Relaxed structures: amorphous Ga38Sn33In29 oxide

A learned potential made each cell by melting and quenching, and DFT then relaxed it at 0 K.

A cell of the glass, with its volume free (Ga15In11O65Sn13), relaxed in r2SCAN+rVV10:
104
Lattice="10.8737 0 0 0 10.8737 0 0 0 10.8737" pbc="T T T"
O 5.559 4.957 0.167
O 5.899 2.285 0.404
O 10.631 6.124 0.429
O 4.864 10.347 0.39
In 9.663 1.354 0.503
Ga 4.221 6.312 0.465
O 10.306 8.766 0.632
O 0.887 1.638 0.973
O 2.357 6.701 0.993
O 7.384 8.317 1.209
O 8.28 10.809 1.207
Sn 6.929 3.888 1.274
Sn 4.544 1.232 1.421
Ga 1.459 10.758 1.557
O 10.311 3.873 1.686
O 8.269 2.52 1.821
O 7.851 5.737 1.776
Sn 1.358 3.424 1.976
O 4.883 6.524 2.23
Sn 9.176 9.28 2.224
O 3.223 3.885 2.444
Ga 6.645 7.041 2.412
O 2.931 0.681 2.457
Sn 1.284 7.354 2.546
O 10.585 10.804 2.593
O 1.872 9.228 2.673
In 7.57 0.971 2.97
O 5.846 3.788 3.049
In 9.544 5.384 3.032
O 10.131 7.585 2.993
O 5.473 0.914 3.157
Ga 4.455 5.006 3.263
O 0.813 5.429 3.251
O 0.983 2.561 3.84
O 8.027 9.939 3.763
In 3.205 10.148 4.047
Ga 0.14 0.836 4.093
O 7.241 7.364 4.091
O 4.853 8.859 4.181
O 2.481 7.063 4.277
O 8.312 4.641 4.47
In 5.537 2.33 4.816
O 7.501 1.774 4.887
O 4.806 5.843 4.914
O 1.62 0.305 5.06
Sn 6.741 9.122 5.106
Sn 1.389 5.633 5.218
Ga 4.097 7.555 5.39
O 10.111 1.362 5.559
In 6.952 5.789 5.612
Sn 1.871 2.291 5.709
In 8.915 3.07 5.717
O 2.721 4.172 5.716
O 3.77 1.551 5.796
O 10.777 4.465 5.825
O 3.013 9.16 6.111
O 5.718 10.678 6.069
O 5.825 3.881 6.164
O 0.552 6.926 6.474
O 6.062 7.793 6.509
O 8.147 9.586 6.622
O 8.603 6.667 6.665
O 3.316 6.701 6.992
Sn 4.229 4.716 7.052
Sn 3.97 10.773 7.145
Ga 10.052 5.579 7.244
Ga 1.594 8.298 7.155
O 8.696 4.229 7.445
O 0.939 2.325 7.473
In 10.439 0.681 7.556
O 0.464 9.702 7.596
In 7.051 0.189 7.728
O 8.516 1.573 7.759
Sn 7.915 8.043 7.928
O 5.483 5.882 8.092
O 3.672 3.365 8.446
O 2.571 0.49 8.474
O 5.252 0.845 8.514
O 4.086 9.226 8.561
Ga 4.303 7.346 8.654
Ga 8.383 3.103 8.856
O 6.503 3.359 8.865
O 0.039 5.221 8.874
O 9.627 8.032 9.023
O 1.567 7.869 9.062
O 7.114 9.503 9.195
In 1.892 2.467 9.362
Ga 6.549 5.158 9.45
O 7.445 6.764 9.445
Ga 5.012 2.425 9.483
O 10.224 0.197 9.639
O 3.376 5.939 9.63
Sn 0.209 9.302 9.643
O 9.999 2.715 9.807
Ga 3.439 10.457 9.928
Sn 1.443 6.096 10.056
O 5.044 7.713 10.433
O 8.211 4.389 10.456
O 3.494 1.65 10.587
Ga 10.203 4.35 10.677
Ga 6.191 9.126 10.74
O 1.468 4.053 10.769
In 8.906 7.141 10.833
O 1.849 9.975 10.796

A cell of the glass, with its volume free (Ga15In11O63Sn12), relaxed in r2SCAN+rVV10:
101
Lattice="10.7684 0 0 0 10.7684 0 0 0 10.7684" pbc="T T T"
Sn 8.321 10.215 0.134
O 1.865 10.739 0.183
In 9.501 4.942 0.333
O 2.78 7.95 0.29
Sn 6.719 2.849 0.397
O 0.117 3.306 0.449
Sn 4.692 8.606 0.394
In 0.228 1.215 0.455
Ga 3.546 4.173 0.53
O 6.245 10.027 0.664
O 8.324 8.368 0.762
Sn 1.648 6.403 0.969
O 5.248 4.13 1.128
O 7.751 4.316 1.183
O 4.155 0.876 1.632
O 9.505 0.253 1.79
O 6.845 6.764 1.845
O 0 5.46 1.927
O 2.645 4.871 2.013
O 6.826 1.756 2.23
Ga 5.732 0.057 2.31
O 1.256 1.963 2.369
O 4.482 8.945 2.409
Ga 0.521 3.645 2.474
Ga 6.16 5.199 2.475
O 1.521 7.541 2.642
Ga 7.726 8.183 2.707
Ga 8.689 1.504 2.966
O 9.559 3.153 3.025
O 9.558 8.268 3.044
O 7.178 9.932 3.228
In 2.916 1.252 3.299
Ga 2.91 8.568 3.301
O 1.904 10.16 3.45
O 4.692 5.969 3.558
Sn 10.688 9.784 3.592
O 3.961 3.017 3.785
Ga 3.266 4.791 3.849
In 0.022 6.624 3.842
O 6.757 4.211 3.909
O 1.232 4.6 4.117
O 5.168 0.544 4.203
O 9.954 0.668 4.307
Sn 5.851 2.477 4.349
O 6.777 7.713 4.466
O 9.054 5.939 4.583
O 7.806 1.897 4.692
In 8.733 3.936 4.793
O 3.077 7.673 4.936
Ga 6.455 9.723 4.971
Ga 4.954 7.152 5.068
O 0.304 8.426 5.066
Ga 8.902 0.81 5.842
O 3.202 4.923 5.79
O 2.108 2.13 6.042
In 7.753 6.716 6.026
O 5.17 8.895 5.982
O 7.943 9.991 6.039
Sn 1.285 4.172 6.126
O 10.268 3.272 6.184
O 5.594 3.111 6.256
Sn 1.641 8.059 6.495
O 5.574 6.139 6.618
O 0.753 6.143 6.657
O 2.302 9.998 6.711
O 8.029 4.734 6.817
O 10.26 10.735 6.945
O 8.253 1.685 7.34
In 3.93 2.483 7.316
O 5.373 0.717 7.398
Sn 1.222 0.854 7.387
Ga 6.39 4.296 7.529
O 8.774 7.705 7.467
Sn 3.712 5.677 7.649
Ga 8.984 9.509 7.627
In 4.216 9.733 7.592
O 3.176 7.552 7.795
O 2.269 4.049 7.935
In 9.288 3.28 8.106
O 0.492 8.492 8.151
O 2.931 1.072 8.477
O 4.795 4.29 8.527
In 10.233 6.651 8.523
Sn 6.858 1.143 8.648
O 0.356 2.076 8.797
O 7.676 10.023 8.901
O 7.236 3.333 9.024
O 10.505 4.66 9.057
Ga 1.317 3.643 9.575
O 8.433 6.08 9.737
O 4.175 9.848 9.675
O 5.398 1.762 10.025
O 5.589 7.218 10.124
In 1.102 9.002 10.096
O 10.171 10.293 10.087
O 2.414 5.241 10.224
Sn 3.584 0.889 10.446
O 8.042 1.418 10.444
O 0.212 7.125 10.531
O 2.729 2.708 10.583
Ga 7.282 7.021 10.75

A cell of the glass, with its volume free (Ga15In11O65Sn13), relaxed in r2SCAN+rVV10:
104
Lattice="10.9864 0 0 0 10.9864 0 0 0 10.9864" pbc="T T T"
O 6.373 0.702 0.076
Ga 2.248 2.326 0.058
O 6.811 4.846 0.185
Ga 2.256 5.423 0.422
Ga 2.798 8.991 0.382
In 10.169 2.757 0.462
O 4.298 10.142 0.451
O 4.133 5.442 0.649
O 9.001 7.141 0.591
O 1.053 9.668 0.716
O 3.911 2.069 0.808
Sn 10.855 7.96 0.818
O 6.177 7.433 0.946
O 9.459 0.93 1.317
O 0.912 1.882 1.255
O 9.208 4.333 1.618
O 7.105 9.684 1.659
Sn 7.507 0.648 1.792
O 6.901 2.565 1.764
Ga 7.749 7.913 1.762
O 3.331 8.147 1.988
Sn 0.22 10.972 2.053
O 9.924 9.261 2.152
O 2.161 5.198 2.258
Ga 7.645 4.047 2.589
O 0.082 6.982 2.582
Sn 4.251 5.281 2.652
In 3.644 1.607 2.789
O 2.318 10.858 2.861
O 6.251 5.189 3.003
O 8.27 7.114 3.316
Sn 4.027 9.352 3.358
O 4.975 0.184 3.538
Ga 0.806 5.558 3.536
O 3.797 3.564 3.593
Ga 9.851 8.097 3.736
O 7.6 0.694 3.821
O 0.014 0.34 3.999
O 5.859 8.711 4.036
O 4.38 6.612 4.138
O 0.869 3.65 4.181
O 8.243 3.542 4.283
In 6.578 6.741 4.475
Ga 7.044 10.02 4.533
O 8.668 9.272 4.781
Ga 1.722 10.979 4.776
O 2.841 1.587 4.94
O 10.384 5.767 4.863
O 0.163 8.56 4.973
Ga 7.513 2.061 5.176
O 1.938 5.959 5.208
O 3.207 9.765 5.19
Sn 2.541 3.557 5.307
In 10.079 3.645 5.269
In 4.637 0.659 5.735
O 5.803 2.388 5.789
Ga 3.659 6.315 5.817
In 9.992 10.485 5.804
O 9.195 1.703 6.045
Sn 0.41 6.995 6.232
O 6.468 10.719 6.164
O 3.988 4.549 6.291
O 6.794 6.094 6.397
O 0.877 0.094 6.463
O 4.322 7.592 6.905
O 1.688 3.178 7.139
O 9.578 7.046 7.09
O 10.076 4.278 7.332
Ga 8.408 5.495 7.319
O 1.397 8.385 7.312
O 7.633 3.802 7.359
O 3.546 0.385 7.492
In 5.569 3.711 7.488
In 3.293 9.303 7.515
O 7.11 8.407 7.625
O 9.197 10.06 7.714
Ga 5.84 7.051 7.899
In 1.624 1.22 7.962
In 9.032 2.387 8.126
O 1.237 6.023 8.082
Sn 7.173 10.427 8.069
O 7.381 1.306 8.573
Sn 8.924 8.205 8.646
Sn 0.668 4.219 8.675
O 5.43 5.387 8.734
O 5.341 10.235 8.994
O 0.033 2.257 9.103
O 8.228 6.255 9.083
Ga 1.321 7.665 9.067
O 4.997 2.55 9.256
O 2.688 8.862 9.509
O 5.251 7.682 9.638
O 10.618 8.173 9.733
O 2.473 0.949 9.847
O 7.84 9.416 9.93
Sn 4.487 0.749 10.057
O 8.616 3.226 10.107
O 2.122 3.984 10.225
O 10.702 4.809 10.426
In 6.618 2.796 10.564
Ga 5.545 6.074 10.556
Sn 8.753 5.281 10.785
Sn 6.018 9.173 10.793
O 1.588 7.06 10.973

A cell of the glass, with its volume free (Ga13In11O60Sn12), relaxed in r2SCAN+rVV10:
96
Lattice="10.714 0 0 0 10.714 0 0 0 10.714" pbc="T T T"
O 9.544 2.641 0.041
O 1 6.848 0.088
In 5.052 9.013 0.135
Ga 1.884 10.34 0.192
O 1.689 1.412 0.426
O 8.911 9.713 0.383
O 8.793 6.533 0.485
O 4.443 2.148 0.838
O 3.812 4.77 1.041
O 6.318 6.431 1.156
O 7.696 1.386 1.263
O 3.927 7.676 1.283
In 2.428 3.025 1.598
Ga 5.87 1.372 1.684
O 1.687 9.511 1.825
O 5.661 10.223 1.828
In 1.921 7.395 1.906
Sn 9.377 2.734 1.987
Ga 4.692 6.094 2.08
Ga 7.955 6.214 2.082
In 8.452 10.255 2.303
O 8.228 4.396 2.445
O 10.143 0.833 2.554
O 0.472 3.319 2.793
O 0.619 6.264 3.063
O 9.894 8.946 3.195
Ga 0.61 10.138 3.183
O 5.867 2.382 3.26
O 3.258 6.274 3.394
O 7.733 7.341 3.527
O 2.952 3.389 3.601
O 5.76 5.24 3.577
Ga 5.496 9.851 3.648
O 8.637 2.354 3.977
Sn 1.67 4.933 4.027
O 7.273 10.244 4.049
Sn 7.157 3.742 4.08
O 5.093 8.14 4.108
O 4.149 0.245 4.195
O 1.336 0.589 4.461
O 1.902 8.736 4.531
In 10.669 2.115 4.625
Ga 8.863 8.396 4.698
In 4.413 2.436 4.773
Sn 6.335 6.665 4.93
Ga 3.486 7.529 4.884
O 9.9 6.957 5.398
O 0.713 3.873 5.479
O 7.611 5.124 5.476
Sn 2.766 10.458 5.608
In 7.831 0.764 5.718
O 2.1 6.336 5.684
Ga 0.796 7.696 5.694
O 9.402 9.903 5.709
O 6.544 2.632 5.837
O 4.692 6.55 6.089
O 7.454 7.88 6.117
O 3.622 3.986 6.347
O 3.701 1.361 6.426
O 9.717 1.614 6.459
O 3.472 8.86 6.618
O 6.266 10.562 6.918
In 8.769 6.28 7.001
Ga 0.315 3.995 7.269
Sn 3.314 5.761 7.3
O 1.682 0.011 7.358
O 0.548 8.428 7.355
Sn 10.369 10.564 7.426
In 7.369 3.648 7.604
O 9.337 4.388 7.709
Sn 3.164 2.683 7.783
O 1.306 5.38 7.994
O 6.85 5.595 7.982
In 7.06 8.855 7.977
O 1.251 2.643 8.172
Ga 5.927 0.861 8.42
Sn 2.308 8.885 8.36
O 8.688 10.043 8.388
O 7.498 1.876 8.611
O 3.044 7.05 8.822
O 8.645 7.361 8.782
O 4.763 2.223 8.85
O 3.559 4.47 8.994
O 10.352 0.941 9.18
O 5.991 7.809 9.426
O 0.836 9.358 9.734
Ga 1.814 5.541 9.81
O 3.394 9.892 9.827
Sn 7.169 6.227 9.921
O 6.392 10.525 9.861
Sn 8.489 0.694 9.985
Ga 0.53 2.381 9.984
O 6.723 4.221 10.207
In 9.994 8.037 10.267
Sn 4.864 3.731 10.391
O 1.401 3.939 10.67
